Relaxed point defects in InGaGeS (I212121)

Each is one defect in a periodic cell, named by the atoms that it adds and removes. Nearby atoms may have rearranged, and its site needn't be the most stable one. Unless it was free, the lattice is the bulk crystal's, which may come from another functional.

One S vacancy (Ga12Ge12In12S11, charge +2), relaxed in r2SCAN:
47
Lattice="-2.8514 -8.7419 -5.9704 2.8514 -8.7419 5.9704 -11.4055 0 0" pbc="T T T"
Ga -7.125 -8.772 -5.923
Ge -2.843 -7.249 -4.698
S -11.46 -10.216 -4.618
S -5.684 -10.221 -4.612
Ge -8.563 -7.324 -4.622
In -4.208 -8.68 -3.051
In -12.857 -5.836 -3.057
In -7.14 -11.66 -2.962
In -1.53 -11.724 -3.005
In -9.901 -8.804 -3.003
In -7.245 -5.822 -3.019
S -11.411 -13.108 -1.358
Ge -2.901 -10.187 -1.429
S -11.38 -7.304 -1.401
S -5.737 -7.259 -1.417
Ge -8.565 -4.355 -1.364
Ge -2.796 -4.383 -1.415
Ge -8.523 -10.216 -1.341
S -5.7 -13.049 -1.226
Ga -1.128 -9.062 -0.302
Ga -4.573 -5.52 -0.297
Ga -1.448 -14.544 -0.044
Ga -9.922 -11.678 0.004
Ga -4.242 -11.583 0.045
Ga -7.111 -8.74 0.001
Ga -10 -5.807 -0.022
Ga -7.181 -2.948 0.048
Ga -1.449 -2.933 0.008
Ga -7.118 -14.564 0.068
S -2.862 -13.109 1.315
S -8.563 -7.278 1.309
Ge -0.102 -4.461 1.347
S -8.482 -13.074 1.387
Ge 0.06 -10.266 1.393
Ge -5.593 -10.061 1.377
Ge -5.746 -4.34 1.428
In -1.41 -11.678 2.972
In -7.002 -11.561 3.002
In 1.407 -8.742 2.955
In -7.117 -5.864 2.966
In -4.315 -8.766 3.201
In -1.347 -5.756 3.204
S -8.557 -10.205 4.647
Ge 0.02 -7.382 4.645
S -2.84 -10.262 4.706
Ge -5.719 -7.201 4.666
Ga -7.119 -8.76 5.952

One S vacancy (Ga12Ge12In12S11, charge -2), relaxed in r2SCAN:
47
Lattice="-2.8514 -8.7419 -5.9704 2.8514 -8.7419 5.9704 -11.4055 0 0" pbc="T T T"
Ga -12.794 -8.781 -5.919
Ge -8.606 -7.284 -4.665
S -11.399 -10.374 -4.584
S -5.735 -10.235 -4.617
Ge -2.778 -7.291 -4.538
In -7.191 -11.799 -2.962
In -1.589 -11.82 -2.96
In -9.942 -8.771 -3.025
In -4.22 -8.825 -3.016
In -7.234 -5.864 -2.997
In -12.808 -5.689 -3.035
Ge -8.52 -10.196 -1.395
S -5.693 -7.319 -1.449
S -11.404 -7.234 -1.43
Ge -2.887 -4.314 -1.43
S -11.359 -13.086 -1.319
S -5.692 -13.114 -1.253
Ge -2.816 -10.211 -1.348
Ge -8.559 -4.374 -1.341
Ga -3.803 -6.23 -0.099
Ga -4.218 -17.437 -0.01
Ga -1.366 -14.607 0.047
Ga -7.224 -14.54 0
Ga -4.281 -11.577 0.049
Ga -10.115 -11.414 -0.012
Ga -7.041 -8.78 -0.032
Ga -1.917 -8.266 -0.037
Ga -10.057 -5.804 -0.006
Ga -6.96 -3.112 0.019
Ga -1.445 -3.02 0.029
Ge -0.316 -9.908 1.242
S -8.533 -12.884 1.338
S -8.565 -7.309 1.261
Ge -5.417 -4.662 1.276
S -2.861 -13.119 1.379
Ge -5.484 -9.941 1.481
Ge -0.229 -4.626 1.471
In -3.893 -8.304 2.944
In -1.772 -6.285 2.948
In -7.046 -5.891 2.935
In -6.933 -11.484 3.032
In -1.408 -11.536 2.953
In 1.318 -8.759 2.966
Ge -5.72 -7.346 4.603
Ge 0.055 -7.214 4.602
S -8.561 -10.229 4.695
S -2.861 -10.186 4.697

One S vacancy (Ga12Ge12In12S11, charge -1, atomic moments summing to 0.6 μB), loosely relaxed in r2SCAN:
47
Lattice="-2.8514 -8.7419 -5.9704 2.8514 -8.7419 5.9704 -11.4055 0 0" pbc="T T T"
Ga -7.104 -8.729 -5.962
Ga -12.786 -8.799 -5.927
Ge -8.607 -7.29 -4.651
S -11.408 -10.363 -4.593
S -5.729 -10.24 -4.627
Ge -2.794 -7.284 -4.583
In -12.81 -5.694 -3.061
In -7.184 -11.77 -2.956
In -1.573 -11.802 -2.967
In -9.962 -8.766 -3.015
In -4.216 -8.818 -3.03
In -7.216 -5.881 -2.987
Ge -8.521 -10.179 -1.396
Ge -2.807 -10.192 -1.351
S -5.672 -7.321 -1.429
S -11.423 -7.234 -1.409
Ge -2.87 -4.342 -1.426
S -11.364 -13.1 -1.347
S -5.69 -13.094 -1.251
Ge -8.558 -4.388 -1.344
Ga -1.402 -14.59 0.017
Ga -7.2 -14.518 0.023
Ga -4.274 -11.557 0.04
Ga -10.098 -11.434 -0.036
Ga -7.045 -8.77 -0.024
Ga -1.841 -8.313 -0.009
Ga -3.841 -6.197 -0.033
Ga -10.056 -5.795 0.001
Ga -6.973 -3.111 0.006
Ga -1.445 -3.016 0.023
S -8.523 -12.897 1.332
Ge -0.274 -9.962 1.255
S -8.568 -7.299 1.287
Ge -5.428 -4.62 1.291
S -2.87 -13.116 1.357
Ge -5.5 -9.952 1.478
Ge -0.22 -4.593 1.47
In -3.936 -8.328 2.934
In -7.036 -5.878 2.923
In -1.416 -11.574 2.957
In -6.932 -11.504 3.032
In 1.329 -8.774 2.96
In -1.766 -6.232 2.951
Ge -5.719 -7.299 4.632
Ge 0.027 -7.276 4.611
S -8.555 -10.228 4.679
S -2.872 -10.193 4.674

One Ge vacancy (Ga12Ge11In12S12, charge -4), loosely relaxed in r2SCAN:
47
Lattice="-2.8514 -8.7419 -5.9704 2.8514 -8.7419 5.9704 -11.4055 0 0" pbc="T T T"
Ga -13.238 -8.465 -5.514
S -5.674 -10.314 -4.793
S -11.297 -10.189 -4.599
Ge -8.542 -7.264 -4.621
In -4.099 -8.351 -3.542
In -13.033 -6.275 -3.528
In -7.135 -11.566 -3
In -1.459 -11.517 -2.996
In -9.96 -8.652 -2.953
In -7.119 -5.86 -2.959
Ge -2.988 -9.941 -1.594
Ge -2.786 -4.702 -1.614
S -11.326 -12.944 -1.486
S -5.655 -13.048 -1.359
Ge -8.484 -10.069 -1.363
Ge -8.562 -4.422 -1.342
S -11.384 -7.293 -1.171
S -5.75 -7.266 -1.165
Ga -1.472 -3.172 -0.207
Ga -9.96 -11.541 -0.108
Ga -4.218 -11.471 -0.065
Ga -7.128 -14.568 -0.047
Ga -1.474 -8.805 -0.031
Ga -4.236 -5.82 -0.007
Ga -7.11 -8.695 0.105
Ga -9.977 -5.844 0.087
Ga -7.13 -2.989 0.052
Ga -1.074 -14.847 0.421
S -8.565 -13.063 1.216
S -2.936 -13.067 1.307
Ge -0.062 -10.251 1.346
Ge -5.702 -10.205 1.423
S -2.862 -7.296 1.443
Ge -5.621 -4.373 1.388
Ge 0.01 -4.327 1.384
S -8.563 -7.286 1.479
In -1.382 -11.799 2.966
In -7.127 -11.743 2.965
In 1.264 -8.822 3.036
In -4.437 -8.726 3.128
In -1.256 -5.854 3.062
In -6.995 -5.781 3.062
S -8.676 -10.396 4.477
S -2.856 -10.24 4.638
Ge -5.859 -7.318 4.806
Ge 0.143 -7.251 4.769
Ga -1.396 -8.748 5.953

One Ge vacancy (Ga12Ge11In12S12, charge +2), loosely relaxed in r2SCAN:
47
Lattice="-2.8514 -8.7419 -5.9704 2.8514 -8.7419 5.9704 -11.4055 0 0" pbc="T T T"
Ga -7.113 -8.723 -5.884
S -11.368 -10.243 -4.586
S -5.532 -10.122 -4.64
Ge -8.549 -7.29 -4.549
In -3.839 -8.553 -3.162
In -1.869 -6.11 -3.176
In -1.5 -11.684 -2.97
In -7.104 -11.576 -3.017
In -9.958 -8.702 -2.901
In -7.151 -5.849 -2.94
Ge -8.543 -10.206 -1.369
Ge -2.803 -10.148 -1.375
S -11.507 -7.252 -1.37
S -5.583 -7.316 -1.421
Ge -8.553 -4.376 -1.364
Ge -2.874 -4.437 -1.4
S -11.411 -13.113 -1.261
S -5.729 -13.116 -1.323
Ga -1.762 -14.285 -0.218
Ga -4.366 -11.537 -0.062
Ga -7.101 -8.753 -0.052
Ga -9.736 -0.195 -0.123
Ga -1.406 -8.729 0.041
Ga -10.002 -5.812 -0.033
Ga -4.279 -5.842 0.002
Ga -7.096 -2.978 -0.015
Ga -1.39 -3.014 -0.013
Ga -7.126 -14.602 0.055
Ga -9.961 -11.604 0.056
S -2.91 -12.994 1.34
S -8.51 -7.255 1.3
S -8.719 -13.26 1.37
Ge -5.8 -10.219 1.385
Ge 0.02 -10.155 1.403
S -2.893 -7.317 1.427
Ge 0.004 -4.431 1.392
Ge -5.64 -4.337 1.372
In -7.154 -11.801 2.932
In -1.345 -11.595 3.036
In -4.382 -8.837 3.041
In -9.913 -8.718 2.956
In -7.092 -5.785 2.954
In -1.395 -5.838 3.031
Ge 0.035 -7.378 4.623
Ge -5.736 -7.216 4.618
S -8.518 -10.207 4.689
S -2.836 -10.181 4.681

One Ge vacancy (Ga12Ge11In12S12, charge -2), loosely relaxed in r2SCAN:
47
Lattice="-2.8514 -8.7419 -5.9704 2.8514 -8.7419 5.9704 -11.4055 0 0" pbc="T T T"
Ga -12.965 -8.879 -5.834
S -5.588 -10.101 -4.717
S -11.307 -10.276 -4.616
Ge -8.505 -7.302 -4.595
In -3.345 -8.161 -4.026
In -7.1 -11.503 -3.035
In -9.929 -8.727 -2.956
In -1.516 -6.151 -3.003
In -1.503 -11.6 -2.873
In -7.117 -5.908 -2.906
Ge -2.979 -9.768 -1.72
S -5.722 -13.075 -1.362
Ge -2.835 -4.508 -1.408
Ge -8.557 -10.19 -1.324
Ge -8.528 -4.421 -1.346
S -11.499 -13.205 -1.167
S -11.31 -7.286 -1.168
S -5.682 -7.32 -1.236
Ga -4.315 -11.395 -0.219
Ga -1.47 -2.98 -0.069
Ga -7.132 -14.625 0.031
Ga -10.026 -11.663 0.008
Ga -1.476 -8.785 -0.036
Ga -7.143 -8.706 0.047
Ga -4.318 -5.832 0.037
Ga -7.096 -3.006 0.026
Ga -9.953 -5.779 0.098
Ga -1.653 -14.822 0.349
S -2.972 -12.998 1.277
S -8.62 -13.192 1.353
Ge -5.74 -10.214 1.362
Ge -0.061 -10.213 1.362
S -2.905 -7.306 1.43
Ge -5.65 -4.349 1.447
Ge 0.003 -4.303 1.392
S -8.525 -7.238 1.451
In -7.07 -11.795 2.927
In -1.373 -11.749 2.977
In 1.347 -8.766 2.979
In -1.382 -5.81 2.963
In -4.434 -8.769 3.066
In -7.063 -5.761 3.126
S -8.571 -10.333 4.469
S -2.869 -10.258 4.628
Ge -0.044 -7.297 4.586
Ge -5.811 -7.334 4.749
Ga -1.434 -8.778 5.929

One Ge vacancy (Ga12Ge11In12S12, charge -3, atomic moments summing to 0.6 μB), loosely relaxed in r2SCAN:
47
Lattice="-2.8514 -8.7419 -5.9704 2.8514 -8.7419 5.9704 -11.4055 0 0" pbc="T T T"
Ga -13.07 -8.544 -5.431
S -5.684 -10.35 -4.82
S -11.296 -10.215 -4.56
Ge -8.525 -7.274 -4.625
In -4.021 -8.478 -3.644
In -1.725 -6.162 -3.604
In -7.151 -11.58 -3.009
In -1.46 -11.57 -2.956
In -7.134 -5.845 -2.96
In -9.945 -8.638 -2.94
Ge -2.972 -9.955 -1.578
Ge -2.81 -4.675 -1.59
S -5.693 -13.069 -1.365
S -11.351 -12.988 -1.393
Ge -8.493 -10.082 -1.37
Ge -8.566 -4.411 -1.351
S -11.422 -7.265 -1.244
S -5.718 -7.279 -1.249
Ga -1.43 -3.163 -0.208
Ga -9.956 -11.536 -0.08
Ga -4.272 -11.478 -0.083
Ga -7.134 -14.572 -0.018
Ga -1.471 -8.776 -0.023
Ga -4.256 -5.84 -0.006
Ga -7.121 -3.002 0.043
Ga -7.1 -8.693 0.062
Ga -9.983 -5.844 0.055
Ga -1.239 -14.802 0.482
S -8.555 -13.051 1.246
S -2.93 -13.039 1.312
Ge -0.045 -10.212 1.35
Ge -5.718 -10.19 1.412
S -8.551 -7.283 1.431
Ge -5.639 -4.397 1.4
Ge 0.025 -4.341 1.381
S -2.867 -7.287 1.468
In -1.367 -11.75 2.971
In -7.113 -11.707 2.982
In 1.319 -8.803 3.029
In -4.438 -8.743 3.125
In -7.031 -5.797 3.078
In -1.261 -5.834 3.061
S -8.628 -10.337 4.54
S -2.843 -10.244 4.631
Ge 0.152 -7.253 4.745
Ge -5.866 -7.331 4.815
Ga -1.389 -8.753 5.938

One Ge vacancy (Ga12Ge11In12S12, charge +1, atomic moments summing to 0.6 μB), loosely relaxed in r2SCAN:
47
Lattice="-2.8514 -8.7419 -5.9704 2.8514 -8.7419 5.9704 -11.4055 0 0" pbc="T T T"
Ga -12.665 -8.605 -5.685
S -5.595 -10.221 -4.737
S -11.337 -10.239 -4.552
Ge -8.541 -7.298 -4.594
In -1.698 -6.271 -3.395
In -4.053 -8.454 -3.344
In -7.132 -11.573 -3.027
In -7.204 -5.804 -2.977
In -1.496 -11.68 -2.929
In -9.921 -8.703 -2.911
Ge -2.859 -10.015 -1.491
Ge -2.814 -4.586 -1.539
S -5.707 -13.075 -1.356
Ge -8.539 -10.2 -1.352
S -5.681 -7.283 -1.382
S -11.447 -7.262 -1.322
Ge -8.586 -4.376 -1.338
S -11.453 -13.184 -1.203
Ga -4.348 -11.482 -0.115
Ga -1.345 -3.052 -0.126
Ga -7.091 -14.559 0.012
Ga -9.987 -11.638 0.016
Ga -7.126 -8.738 -0.001
Ga -1.416 -8.728 0.016
Ga -4.267 -5.851 -0.026
Ga -9.985 -5.841 0.016
Ga -7.12 -2.971 -0.003
Ga -4.287 -0.032 0.016
Ga -1.659 -14.59 0.122
S -8.638 -13.195 1.338
S -2.949 -12.972 1.305
Ge -5.775 -10.203 1.386
Ge 0.008 -10.177 1.382
S -8.521 -7.266 1.361
S -2.882 -7.301 1.425
Ge 0.022 -4.402 1.385
Ge -5.645 -4.345 1.358
In -7.145 -11.703 3.008
In -1.34 -11.68 2.983
In -9.945 -8.769 3.007
In -4.367 -8.82 3.045
In -7.065 -5.777 3.018
In -1.371 -5.814 3.017
S -2.832 -10.244 4.636
Ge -0.008 -7.373 4.605
Ge -5.703 -7.244 4.648
S -8.482 -10.1 4.778

One Ge vacancy (Ga12Ge11In12S12, charge -1, atomic moments summing to 0.6 μB), relaxed in r2SCAN:
47
Lattice="-2.8514 -8.7419 -5.9704 2.8514 -8.7419 5.9704 -11.4055 0 0" pbc="T T T"
Ga -12.94 -8.878 -5.808
S -5.531 -10.116 -4.731
S -11.306 -10.289 -4.606
Ge -8.486 -7.317 -4.593
In -3.432 -8.242 -4.01
In -7.081 -11.497 -3.019
In -9.911 -8.744 -2.963
In -1.604 -6 -2.975
In -1.495 -11.618 -2.884
In -7.114 -5.905 -2.908
Ge -2.977 -9.802 -1.714
S -5.724 -13.09 -1.36
Ge -8.55 -10.189 -1.315
S -11.369 -7.269 -1.268
S -5.671 -7.341 -1.254
Ge -8.522 -4.42 -1.346
Ge -2.964 -4.446 -1.35
S -11.493 -13.205 -1.16
Ga -4.342 -11.401 -0.219
Ga -1.478 -8.78 -0.055
Ga -1.417 -3.004 -0.075
Ga -7.121 -14.65 0.028
Ga -10.016 -11.672 0.006
Ga -7.143 -8.697 0.044
Ga -7.086 -3.007 0.027
Ga -4.362 -5.88 0.075
Ga -9.957 -5.795 0.061
Ga -1.619 -14.767 0.344
S -2.976 -12.982 1.275
Ge -0.036 -10.189 1.338
S -8.63 -13.216 1.362
Ge -5.753 -10.209 1.359
S -2.893 -7.311 1.43
S -8.526 -7.234 1.43
Ge 0.019 -4.339 1.389
Ge -5.643 -4.338 1.465
In -7.062 -11.792 2.935
In -1.399 -11.692 2.935
In 1.367 -8.76 2.976
In -1.375 -5.812 2.985
In -4.428 -8.781 3.061
In -7.064 -5.768 3.129
S -8.557 -10.319 4.5
S -2.854 -10.248 4.628
Ge -0.004 -7.3 4.605
Ge -5.808 -7.35 4.746
Ga -1.409 -8.777 5.929

One Ga vacancy (Ga11Ge12In12S12, charge -3), loosely relaxed in r2SCAN:
47
Lattice="-2.8514 -8.7419 -5.9704 2.8514 -8.7419 5.9704 -11.4055 0 0" pbc="T T T"
Ge -2.507 -7.499 -5.044
S -5.697 -10.23 -4.702
Ge -8.567 -7.246 -4.621
S -11.279 -10.274 -4.529
In -4.113 -8.603 -3.224
In -1.605 -5.916 -3.166
In -12.826 -11.628 -3.021
In -7.158 -11.629 -2.977
In -9.899 -8.756 -2.996
In -7.182 -5.807 -2.985
Ge -2.887 -10.132 -1.483
S -11.41 -7.27 -1.365
Ge -2.89 -4.453 -1.445
S -11.393 -13.055 -1.336
S -5.688 -13.047 -1.316
Ge -8.514 -10.15 -1.337
S -5.704 -7.29 -1.333
Ge -8.546 -4.345 -1.346
Ga -7.212 -14.633 -0.082
Ga -1.46 -8.748 -0.065
Ga -1.437 -2.999 -0.134
Ga -4.279 -17.448 0.001
Ga -9.981 -11.576 0.002
Ga -4.277 -11.494 0
Ga -9.981 -5.805 0
Ga -4.277 -5.834 0
Ga -1.342 -14.636 0.086
Ga -7.097 -8.748 0.066
Ga -7.12 -2.998 0.134
S -8.568 -13.054 1.339
S -2.867 -13.047 1.317
Ge -0.041 -10.146 1.339
S -2.853 -7.289 1.335
Ge -0.009 -4.345 1.346
S -8.55 -7.27 1.367
Ge -5.664 -4.451 1.442
Ge -5.666 -10.13 1.482
In -7.134 -11.625 3.022
In -1.395 -11.629 2.977
In 1.343 -8.753 2.999
In -1.373 -5.806 2.986
In -4.442 -8.603 3.226
In -6.95 -5.913 3.164
S -8.683 -10.274 4.53
Ge 0.009 -7.246 4.624
S -2.859 -10.231 4.702
Ge -6.046 -7.493 5.042

One Ga vacancy (Ga11Ge12In12S12, charge -2, atomic moments summing to 0.5 μB), loosely relaxed in r2SCAN:
47
Lattice="-2.8514 -8.7419 -5.9704 2.8514 -8.7419 5.9704 -11.4055 0 0" pbc="T T T"
Ge -2.445 -7.389 -5.036
S -5.7 -10.221 -4.713
Ge -8.572 -7.236 -4.601
S -11.292 -10.267 -4.531
In -4.015 -8.743 -3.294
In -1.554 -5.883 -3.114
In -12.823 -11.628 -3.032
In -7.163 -11.642 -2.986
In -9.916 -8.754 -2.993
In -7.167 -5.805 -2.974
S -11.376 -13.025 -1.361
Ge -2.858 -10.163 -1.446
Ge -8.507 -10.147 -1.356
S -5.635 -7.309 -1.411
Ge -2.894 -4.451 -1.417
S -5.718 -13.082 -1.311
S -11.426 -7.277 -1.335
Ge -8.541 -4.343 -1.346
Ga -1.42 -2.989 -0.139
Ga -4.279 -17.413 0
Ga -7.238 -14.597 0.002
Ga -1.316 -14.597 -0.003
Ga -4.278 -11.558 0.002
Ga -9.979 -11.546 0
Ga -7.074 -8.74 0.014
Ga -1.48 -8.74 -0.011
Ga -4.279 -5.861 0.001
Ga -9.98 -5.796 0
Ga -7.134 -2.988 0.139
S -2.836 -13.082 1.312
S -8.534 -7.276 1.335
Ge -0.013 -4.343 1.346
S -8.584 -13.026 1.362
Ge -5.7 -10.165 1.45
Ge -0.043 -10.147 1.357
S -2.921 -7.308 1.411
Ge -5.663 -4.45 1.419
In -7.14 -11.629 3.035
In -1.389 -11.642 2.986
In 1.362 -8.751 2.995
In -1.388 -5.805 2.974
In -7.002 -5.883 3.115
In -4.541 -8.743 3.294
S -8.67 -10.266 4.532
Ge 0.014 -7.235 4.603
S -2.856 -10.221 4.711
Ge -6.109 -7.389 5.036

One In vacancy (Ga12Ge12In11S12, charge -3), loosely relaxed in r2SCAN:
47
Lattice="-2.8514 -8.7419 -5.9704 2.8514 -8.7419 5.9704 -11.4055 0 0" pbc="T T T"
Ga -7.24 -8.677 -5.828
S -11.327 -10.213 -4.723
S -5.647 -10.201 -4.652
Ge -2.789 -7.298 -4.62
Ge -8.897 -7.837 -4.179
In -7.286 -6.047 -3.096
In -12.799 -11.552 -3.05
In -4.207 -8.722 -2.984
In -7.251 -11.499 -2.869
In -12.786 -5.894 -2.945
Ge -8.839 -9.693 -1.791
S -11.415 -13.091 -1.378
Ge -2.789 -10.158 -1.361
Ge -8.516 -4.461 -1.426
Ge -2.823 -4.389 -1.397
S -5.701 -13.066 -1.324
S -11.345 -7.288 -1.274
S -5.659 -7.266 -1.295
Ga -9.822 -11.468 -0.195
Ga -7.212 -8.833 -0.13
Ga -1.403 -14.618 -0.017
Ga -4.251 -11.606 -0.025
Ga -1.363 -8.696 0.003
Ga -10.001 -5.794 -0.001
Ga -4.264 -5.761 0.029
Ga -7.146 -2.992 -0.039
Ga -1.413 -2.956 -0.004
Ga -9.909 -0.041 -0.005
Ga -6.994 -14.775 0.209
S -2.869 -13.157 1.327
S -8.546 -13.126 1.327
Ge -5.744 -10.193 1.313
Ge 0.043 -10.224 1.316
S -8.573 -7.267 1.393
S -2.837 -7.25 1.372
Ge -5.665 -4.311 1.41
Ge 0.035 -4.332 1.393
In -1.355 -11.685 2.935
In -7.052 -11.719 2.951
In -4.371 -8.752 2.976
In 1.321 -8.749 3.009
In -7.048 -5.821 2.991
In -1.359 -5.767 3.029
S -8.537 -10.219 4.603
S -2.853 -10.239 4.563
Ge -5.661 -7.261 4.642
Ge -0.071 -7.306 4.662

One In vacancy (Ga12Ge12In11S12, charge -2, atomic moments summing to 0.6 μB), loosely relaxed in r2SCAN:
47
Lattice="-2.8514 -8.7419 -5.9704 2.8514 -8.7419 5.9704 -11.4055 0 0" pbc="T T T"
Ga -7.204 -8.748 -5.848
S -11.305 -10.172 -4.724
S -5.62 -10.219 -4.667
Ge -2.78 -7.305 -4.619
Ge -8.772 -7.85 -4.155
In -12.792 -11.526 -3.069
In -4.194 -8.731 -2.983
In -7.246 -6.027 -3.009
In -7.22 -11.525 -2.908
In -12.781 -5.901 -2.946
Ge -8.737 -9.65 -1.836
S -11.411 -13.079 -1.388
Ge -2.802 -10.18 -1.357
Ge -8.541 -4.444 -1.404
Ge -2.804 -4.397 -1.395
S -5.751 -13.128 -1.256
S -11.336 -7.308 -1.279
S -5.626 -7.254 -1.276
Ga -9.939 -11.408 -0.252
Ga -7.192 -8.77 -0.111
Ga -1.4 -14.622 0.004
Ga -4.28 -11.627 -0.029
Ga -1.389 -8.686 -0.006
Ga -10.017 -5.808 0.013
Ga -4.239 -5.752 0.039
Ga -7.151 -2.959 -0.047
Ga -1.393 -2.967 -0.016
Ga -9.93 -0.054 -0.018
Ga -7.132 -14.818 0.25
S -2.891 -13.174 1.339
S -8.568 -13.088 1.283
Ge -5.756 -10.195 1.306
Ge 0.008 -10.199 1.326
S -8.575 -7.264 1.406
S -2.826 -7.238 1.384
Ge -5.674 -4.306 1.388
Ge 0.036 -4.331 1.405
In -7.061 -11.717 2.94
In -1.349 -11.727 2.925
In -4.353 -8.755 2.951
In 1.314 -8.746 3.02
In -7.039 -5.807 2.985
In -1.374 -5.748 3.054
S -2.838 -10.242 4.544
S -8.545 -10.227 4.594
Ge -5.687 -7.301 4.617
Ge -0.075 -7.291 4.673

One interstitial S atom (Ga12Ge12In12S13, charge -2), loosely relaxed in r2SCAN:
49
Lattice="-2.8514 -8.7419 -5.9704 2.8514 -8.7419 5.9704 -11.4055 0 0" pbc="T T T"
S -11.64 -10.05 -4.697
S -5.677 -10.259 -4.629
Ge -8.536 -7.43 -4.573
Ge -2.985 -7.262 -4.545
In -7.206 -11.769 -3.086
In -1.525 -11.791 -3.077
In -9.896 -8.958 -3.017
In -7.17 -5.899 -2.993
In -4.235 -8.769 -2.86
In -1.546 -5.948 -2.852
Ge -8.69 -4.384 -1.566
Ge -2.845 -10.379 -1.385
S -11.336 -7.43 -1.425
S -11.453 -13.165 -1.273
Ge -8.484 -10.352 -1.34
Ge -2.895 -4.384 -1.281
S -5.728 -7.213 -1.236
S -5.591 -13.112 -0.984
Ga -7.547 -2.708 -0.239
Ga -10.109 -17.29 -0.051
Ga -1.214 -9.138 -0.108
Ga -9.98 -5.86 -0.117
Ga -7.052 -14.657 0.043
Ga -1.512 -14.583 0.043
Ga -9.863 -11.851 0.031
Ga -7.144 -8.775 -0.009
Ga -1.395 -2.965 0.01
Ga -4.261 -0.038 -0.027
Ga -4.639 -5.287 0.138
Ga -4.3 -11.609 0.158
S -2.397 -7.814 1.263
S -8.564 -7.276 1.278
Ge 0.009 -4.512 1.282
Ge -6.264 -3.877 1.298
S -8.569 -13.296 1.402
S -2.843 -13.104 1.432
Ge 0.207 -10.383 1.359
Ge -5.697 -10.08 1.428
S -3.842 -5.473 2.345
In -7.193 -11.607 2.87
In -4.187 -8.592 2.892
In -1.453 -5.937 2.87
In -7.057 -5.736 2.916
In -1.317 -11.66 3
In 1.339 -8.712 2.955
S -8.594 -10.163 4.639
S -2.902 -10.194 4.562
Ge -0.051 -7.261 4.587
Ge -5.684 -7.242 4.557

One interstitial S atom (Ga12Ge12In12S13, charge -1, atomic moments summing to 0.6 μB), loosely relaxed in r2SCAN:
49
Lattice="-2.8514 -8.7419 -5.9704 2.8514 -8.7419 5.9704 -11.4055 0 0" pbc="T T T"
S -5.71 -10.272 -4.629
S -11.614 -10.047 -4.649
Ge -8.533 -7.364 -4.581
Ge -2.977 -7.273 -4.567
In -7.186 -11.781 -3.03
In -1.53 -11.804 -3.029
In -9.92 -8.853 -3.018
In -7.163 -5.877 -2.971
In -4.225 -8.796 -2.898
In -1.538 -5.938 -2.891
Ge -8.575 -10.349 -1.388
Ge -2.827 -10.342 -1.374
S -11.334 -7.373 -1.401
Ge -8.57 -4.367 -1.423
S -11.441 -13.186 -1.279
S -5.726 -7.28 -1.273
Ge -2.886 -4.378 -1.328
S -5.613 -13.063 -1.049
Ga -7.447 -2.555 -0.191
Ga -1.224 -9.068 -0.093
Ga -9.952 -5.851 -0.05
Ga -4.237 -17.479 -0.001
Ga -10.088 -17.31 -0.046
Ga -7.059 -14.608 0.033
Ga -1.512 -14.59 0.033
Ga -9.894 -11.843 0.039
Ga -7.135 -8.85 -0.036
Ga -4.626 -5.377 0.006
Ga -1.408 -2.983 0.019
Ga -4.28 -11.593 0.142
Ge -6.322 -4.085 1.191
S -2.474 -7.756 1.256
S -8.562 -7.357 1.268
Ge -0.002 -4.507 1.312
S -8.55 -13.262 1.41
S -2.851 -13.111 1.411
Ge 0.173 -10.361 1.355
Ge -5.714 -10.138 1.44
S -3.9 -5.405 2.256
In -4.21 -8.626 2.884
In -1.491 -5.921 2.885
In -7.091 -5.834 2.943
In -1.334 -11.668 2.97
In -7.141 -11.645 2.967
In 1.342 -8.747 2.974
S -2.87 -10.146 4.584
Ge -5.653 -7.259 4.575
Ge -0.047 -7.257 4.573
S -8.59 -10.182 4.659

One interstitial Ge atom (Ga12Ge13In12S12, charge +2), loosely relaxed in r2SCAN:
49
Lattice="-2.8514 -8.7419 -5.9704 2.8514 -8.7419 5.9704 -11.4055 0 0" pbc="T T T"
Ga -7.115 -8.75 -5.924
S -11.458 -10.197 -4.627
S -5.69 -10.238 -4.611
Ge -8.622 -7.356 -4.636
Ge -2.824 -7.312 -4.594
In -7.253 -5.848 -3.109
In -1.518 -11.668 -2.971
In -9.924 -8.818 -2.977
In -4.186 -8.771 -2.988
In -12.806 -5.977 -2.955
In -7.137 -11.684 -2.915
S -5.849 -7.389 -1.476
S -11.392 -13.162 -1.385
Ge -8.51 -4.401 -1.368
Ge -2.761 -4.426 -1.356
S -5.678 -13.161 -1.283
Ge -8.582 -10.272 -1.335
Ge -2.864 -10.223 -1.328
S -11.358 -7.367 -1.292
Ga -5.036 -5.38 -0.655
Ga -9.961 -17.452 -0.009
Ga -7.14 -14.636 -0.016
Ga -1.335 -14.586 0.033
Ga -9.93 -11.792 0.012
Ga -4.283 -11.666 0.013
Ga -1.318 -8.929 0.019
Ga -7.17 -8.85 0.031
Ga -9.944 -5.859 -0.028
Ga -7.213 -2.852 -0.005
Ga -1.358 -2.844 0.001
Ge -3.026 -5.161 1.133
S -2.829 -13.146 1.307
S -8.578 -7.356 1.326
Ge 0.009 -4.426 1.326
S -8.522 -13.205 1.369
Ge 0.104 -10.359 1.387
Ge -5.678 -10.216 1.369
Ge -5.839 -4.291 1.419
S -2.56 -7.513 1.521
In -7.036 -11.704 2.964
In -1.438 -11.692 2.995
In -4.291 -8.781 2.989
In 1.392 -8.831 3.004
In -7.107 -5.957 2.954
In -1.134 -5.881 3.198
S -8.493 -10.226 4.635
Ge -5.679 -7.323 4.578
S -2.837 -10.225 4.659
Ge 0.155 -7.402 4.745
